Relaxed structures from a DFT study of these cases:
- butyl(dimethylamino)dimethylsilane adsorbed on amorphous SiO2 with 4.1 OH per nm²
- the reaction SiMe2(nBu)(NMe2) → SiC8H21N(H)* (in which the surface's O-H bond parts, with what it took from the surface in brackets; SiMe2(nBu)(NMe2) = butyl(dimethylamino)dimethylsilane) on amorphous SiO2 with 4.1 OH per nm²
- the reaction O-H* + SiMe2(nBu)(NMe2) → O-SiMe2(nBu)* + HNMe2 (SiMe2(nBu)(NMe2) = butyl(dimethylamino)dimethylsilane) on amorphous SiO2 with 4.1 OH per nm²

They can include metastable forms and reference structures, such as a clean host or a free molecule. Learned potentials proposed many of the starting structures, and made any amorphous part.

A slab (C6H26O60Si30), relaxed in r2SCAN+rVV10 with the first 34 atoms held:
122
Lattice="12.0481 0 0 -0.1842 12.0409 0 0 0 32.5" pbc="T T F"
H 6.495 8.504 6
H 1.397 2.37 6.221
H 5.891 4.253 6.189
H 11.44 11.547 6.236
O 0.269 11.59 6.618
O 0.771 2.226 6.933
O 8.161 3.645 7.092
H 10.634 4.226 7.212
Si 6.606 3.958 7.436
Si 6.571 8.685 7.449
Si 0.771 0.764 7.654
O 7.192 10.182 7.744
H 2.94 4.14 7.884
Si 9.444 3.98 8.027
O 5.941 2.668 8.148
O 7.549 7.546 8.092
O 5.076 8.57 8.086
O 2.237 0.405 8.21
O 6.488 5.182 8.481
O 9.145 0.083 8.704
O 11.695 0.874 8.784
O 9.067 5.368 8.81
O 3.884 10.753 8.875
O 9.703 2.679 8.951
Si 7.654 6.183 8.968
Si 7.948 10.878 9.001
Si 3.326 0.06 9.347
Si 10.2 1.178 9.301
Si 4.285 9.267 9.312
O 8.806 9.659 9.647
O 2.968 8.441 9.835
O 6.863 11.426 10.101
O 5.329 9.28 10.562
O 2.308 11.819 10.685
Si 3.014 4.298 9.33
O 3.01 5.893 9.463
O 4.471 1.165 9.662
Si 5.364 2.517 9.669
O 4.385 3.75 9.988
O 1.809 3.591 10.155
O 7.312 6.425 10.53
Si 2.849 7.021 10.578
O 6.526 2.623 10.814
O 10.346 1.094 10.903
Si 9.203 9.468 11.212
O 1.41 6.786 11.29
O 11.733 3.275 11.548
O 10.69 9.988 11.491
O 4.137 7.03 11.578
Si 1.302 3.315 11.671
O 9 7.956 11.708
Si 7.11 11.484 11.703
O 9.045 3.179 11.768
Si 10.457 2.364 11.912
Si 4.963 8.402 11.913
Si 7.615 2.436 12.002
Si 7.654 7.08 11.961
Si 2.008 0.281 12.141
O 7.953 0.86 12.053
O 8.187 10.361 12.102
O 1.952 1.915 12.217
O 0.33 11.788 12.374
O 6.41 7.998 12.495
O 1.698 4.572 12.647
O 5.866 11.303 12.721
Si 1.177 6.122 12.761
Si 11.432 10.564 12.806
O 3.973 9.26 12.854
O 7.939 6.026 13.141
O 2.764 11.625 13.269
O 10.72 1.829 13.405
O 11.719 6.151 13.361
O 0.249 9.317 13.351
O 7.154 2.765 13.527
O 1.975 7.173 13.727
O 10.353 11.207 13.86
Si 3.364 10.275 13.959
Si 1.172 8.45 14.375
Si 5.956 11.25 14.368
Si 10.334 0.676 14.469
H 8.007 10.348 14.477
Si 8.276 6.394 14.704
O 9.703 7.18 14.725
O 8.78 0.951 14.841
Si 7.41 1.822 14.843
H 2.088 2.56 14.809
O 6.244 0.714 14.927
Si 11.202 6.593 14.87
O 2.284 9.499 14.889
O 7.13 10.241 14.865
O 4.569 10.684 14.941
H 7.012 8.212 15.181
O 7.119 7.275 15.395
O 0.147 7.772 15.427
O 8.552 5.049 15.551
H 4.476 2.732 15.736
H 0.78 3.395 15.661
H 7.935 4.303 15.674
O 11.273 0.77 15.774
C 1.723 2.856 15.795
O 11.257 5.338 15.884
H 11.732 1.595 15.953
H 2.931 4.639 15.97
H 10.376 4.949 16.016
O 7.327 2.795 16.117
H 1.55 1.936 16.364
C 2.745 3.714 16.527
C 4.057 2.963 16.723
H 3.84 1.992 17.184
H 5.276 4.707 17.15
H 2.345 4.017 17.501
C 5.089 3.711 17.572
H 5.824 0.514 17.691
Si 6.724 2.826 17.693
H 7.517 0.541 18.193
C 6.562 1.068 18.273
H 8.078 4.794 18.318
H 4.69 3.885 18.579
H 8.95 3.293 18.652
C 7.969 3.773 18.689
H 6.255 1.034 19.322
H 7.666 3.828 19.737

A slab (C8H33NO60Si30), relaxed in r2SCAN+rVV10 with the first 34 atoms held:
132
Lattice="12.0481 0 0 -0.1842 12.0409 0 0 0 32.5" pbc="T T F"
H 6.495 8.504 6
H 1.397 2.37 6.221
H 5.891 4.253 6.189
H 11.44 11.547 6.236
O 0.269 11.59 6.618
O 0.771 2.226 6.933
O 8.161 3.645 7.092
H 10.634 4.226 7.212
Si 6.606 3.958 7.436
Si 6.571 8.685 7.449
Si 0.771 0.764 7.654
O 7.192 10.182 7.744
H 2.94 4.14 7.884
Si 9.444 3.98 8.027
O 5.941 2.668 8.148
O 7.549 7.546 8.092
O 5.076 8.57 8.086
O 2.237 0.405 8.21
O 6.488 5.182 8.481
O 9.145 0.083 8.704
O 11.695 0.874 8.784
O 9.067 5.368 8.81
O 3.884 10.753 8.875
O 9.703 2.679 8.951
Si 7.654 6.183 8.968
Si 7.948 10.878 9
Si 3.326 0.06 9.346
Si 10.2 1.178 9.301
Si 4.285 9.267 9.312
O 8.806 9.659 9.647
O 2.968 8.441 9.835
O 6.863 11.426 10.101
O 5.329 9.28 10.562
O 2.308 11.819 10.685
Si 3.011 4.29 9.328
O 3.018 5.886 9.457
O 4.474 1.161 9.661
Si 5.366 2.514 9.669
O 4.377 3.739 9.991
O 1.795 3.587 10.143
O 7.323 6.422 10.536
Si 2.853 7.019 10.564
O 6.532 2.628 10.804
O 10.35 1.096 10.904
Si 9.196 9.47 11.213
O 1.4 6.799 11.251
O 10.684 9.999 11.475
O 11.73 3.267 11.575
O 4.132 7.026 11.575
Si 1.298 3.314 11.663
O 9 7.96 11.721
Si 7.106 11.488 11.704
O 9.045 3.173 11.798
Si 10.452 2.351 11.932
Si 4.963 8.396 11.911
O 7.96 0.861 12.031
Si 7.605 2.434 12.01
Si 7.66 7.073 11.97
Si 2.009 0.288 12.139
O 8.178 10.358 12.105
O 1.96 1.924 12.217
O 0.326 11.804 12.366
O 6.405 7.981 12.501
O 1.699 4.592 12.614
Si 1.167 6.137 12.717
O 5.864 11.316 12.726
O 3.969 9.258 12.845
Si 11.428 10.578 12.785
O 7.958 6.024 13.155
O 11.711 6.174 13.315
O 0.253 9.331 13.322
O 2.759 11.626 13.267
O 10.722 1.802 13.423
O 7.103 2.753 13.515
O 1.966 7.184 13.687
O 10.347 11.195 13.851
Si 3.366 10.277 13.95
Si 1.172 8.464 14.34
H 7.975 10.33 14.423
Si 5.945 11.266 14.378
Si 10.265 0.658 14.463
H 2.188 3.326 14.733
Si 8.305 6.355 14.722
O 8.708 0.917 14.781
H 3.445 5.525 14.774
Si 11.238 6.576 14.848
O 9.73 7.141 14.761
O 6.194 0.724 14.947
Si 7.356 1.842 14.864
O 2.281 9.5 14.876
O 7.12 10.249 14.863
O 4.563 10.672 14.94
H 0.519 2.802 15.004
H 4.387 4.093 15.214
H 6.993 8.132 15.194
O 7.142 7.208 15.435
O 0.153 7.789 15.4
C 1.489 2.959 15.48
O 8.516 4.967 15.549
C 3.958 5.024 15.595
O 11.17 0.845 15.794
H 1.842 1.987 15.844
H 9.441 4.838 15.835
O 11.282 5.297 15.817
H 4.793 5.667 15.891
H 7.628 3.65 16.075
H 0.145 4.859 16.079
O 7.276 2.742 16.18
H 10.997 0.27 16.541
N 1.356 3.94 16.57
H 4.609 2.259 16.893
Si 2.873 4.741 17.083
H 1.835 6.996 17.19
H 11.646 3.069 17.342
H 5.825 0.059 17.468
C 0.591 3.364 17.688
H 3.216 1.667 17.774
C 4.137 2.253 17.881
C 2.389 6.356 17.879
H 1.083 2.477 18.105
H 3.285 6.897 18.192
C 3.799 3.681 18.322
C 5.347 0.095 18.448
H 4.239 11.555 18.383
H 0.472 4.105 18.48
H 4.733 4.218 18.538
H 1.768 6.211 18.766
C 5.064 1.534 18.855
H 6.004 2.092 18.915
H 5.82 11.636 19.162
H 3.255 3.657 19.275
H 4.621 1.561 19.857

A slab (C8H33NO60Si30), relaxed in r2SCAN+rVV10 with the first 34 atoms held:
132
Lattice="12.0481 0 0 -0.1842 12.0409 0 0 0 32.5" pbc="T T F"
H 6.495 8.504 6
H 1.397 2.37 6.221
H 5.891 4.253 6.189
H 11.44 11.547 6.236
O 0.269 11.59 6.618
O 0.771 2.226 6.933
O 8.161 3.645 7.092
H 10.634 4.226 7.212
Si 6.606 3.958 7.436
Si 6.571 8.685 7.449
Si 0.771 0.764 7.654
O 7.192 10.182 7.744
H 2.94 4.14 7.884
Si 9.444 3.98 8.027
O 5.941 2.668 8.148
O 7.549 7.546 8.092
O 5.076 8.57 8.086
O 2.237 0.405 8.21
O 6.488 5.182 8.481
O 9.145 0.083 8.704
O 11.695 0.874 8.784
O 9.067 5.368 8.81
O 3.884 10.753 8.875
O 9.703 2.679 8.951
Si 7.654 6.183 8.968
Si 7.948 10.878 9.001
Si 3.326 0.06 9.347
Si 10.2 1.178 9.301
Si 4.285 9.267 9.312
O 8.806 9.659 9.647
O 2.968 8.441 9.835
O 6.863 11.426 10.101
O 5.329 9.28 10.562
O 2.308 11.819 10.685
Si 3.02 4.296 9.331
O 3.024 5.893 9.459
O 4.469 1.164 9.66
Si 5.366 2.512 9.664
O 4.386 3.744 9.993
O 1.811 3.601 10.162
O 7.317 6.418 10.534
Si 2.852 7.02 10.571
O 6.544 2.613 10.781
O 10.367 1.103 10.901
Si 9.189 9.469 11.219
O 1.407 6.78 11.271
O 10.67 10 11.517
O 11.734 3.285 11.556
O 4.131 7.031 11.582
Si 1.299 3.318 11.674
O 9 7.953 11.71
Si 7.114 11.5 11.704
O 9.047 3.187 11.774
Si 10.456 2.369 11.916
Si 4.97 8.398 11.911
O 8.002 0.862 12.007
Si 7.617 2.428 11.984
Si 7.662 7.067 11.968
Si 2.005 0.284 12.138
O 8.16 10.348 12.107
O 1.956 1.921 12.225
O 0.326 11.797 12.368
O 6.41 7.981 12.497
O 1.694 4.578 12.656
Si 1.167 6.131 12.744
O 5.873 11.381 12.738
Si 11.422 10.588 12.82
O 3.995 9.265 12.858
O 7.945 6.021 13.157
O 11.711 6.171 13.342
O 2.758 11.621 13.265
O 10.726 1.833 13.407
O 0.247 9.343 13.369
O 7.079 2.746 13.467
H 3.968 5.011 13.734
O 1.972 7.18 13.708
O 10.366 11.239 13.89
Si 3.381 10.283 13.955
H 5.56 4.445 14.219
Si 1.176 8.459 14.367
Si 5.957 11.333 14.39
Si 10.273 0.708 14.475
H 8.016 10.452 14.531
C 4.692 5.018 14.552
H 5 6.053 14.709
Si 8.284 6.39 14.725
O 9.706 7.199 14.72
O 8.721 0.995 14.794
H 2.916 2.46 14.786
Si 7.369 1.931 14.881
Si 11.196 6.602 14.854
O 2.306 9.489 14.887
O 7.127 10.308 14.877
O 4.575 10.716 14.936
O 6.215 0.78 14.989
H 7.078 8.276 15.119
O 7.141 7.342 15.371
O 0.161 7.764 15.422
O 8.519 5.086 15.618
O 11.169 0.803 15.82
H 4.178 1.863 15.816
C 3.308 2.53 15.809
H 7.984 4.209 15.757
H 2.033 0.127 15.852
O 11.242 5.33 15.852
H 10.34 4.977 15.981
O 7.336 2.956 16.074
Si 3.917 4.272 16.057
H 1.714 5.314 16.339
H 11.01 1.558 16.391
H 1.273 2.479 16.498
H 6.13 3.63 16.717
C 2.232 2.046 16.797
C 2.119 0.523 16.869
C 2.666 5.377 16.873
H 6.01 6.086 16.875
H 2.98 6.423 16.865
H 4.246 0.11 17.131
N 5.328 4.113 17.265
H 1.186 0.252 17.369
H 3.015 10.823 17.583
C 3.103 11.91 17.595
C 5.845 5.427 17.724
H 2.425 2.424 17.809
H 2.456 5.087 17.905
H 4.813 2.231 18.071
H 6.797 5.274 18.234
C 5.078 3.225 18.423
H 5.129 5.879 18.41
H 3.321 0.193 18.64
H 5.989 3.159 19.019
H 4.272 3.626 19.038
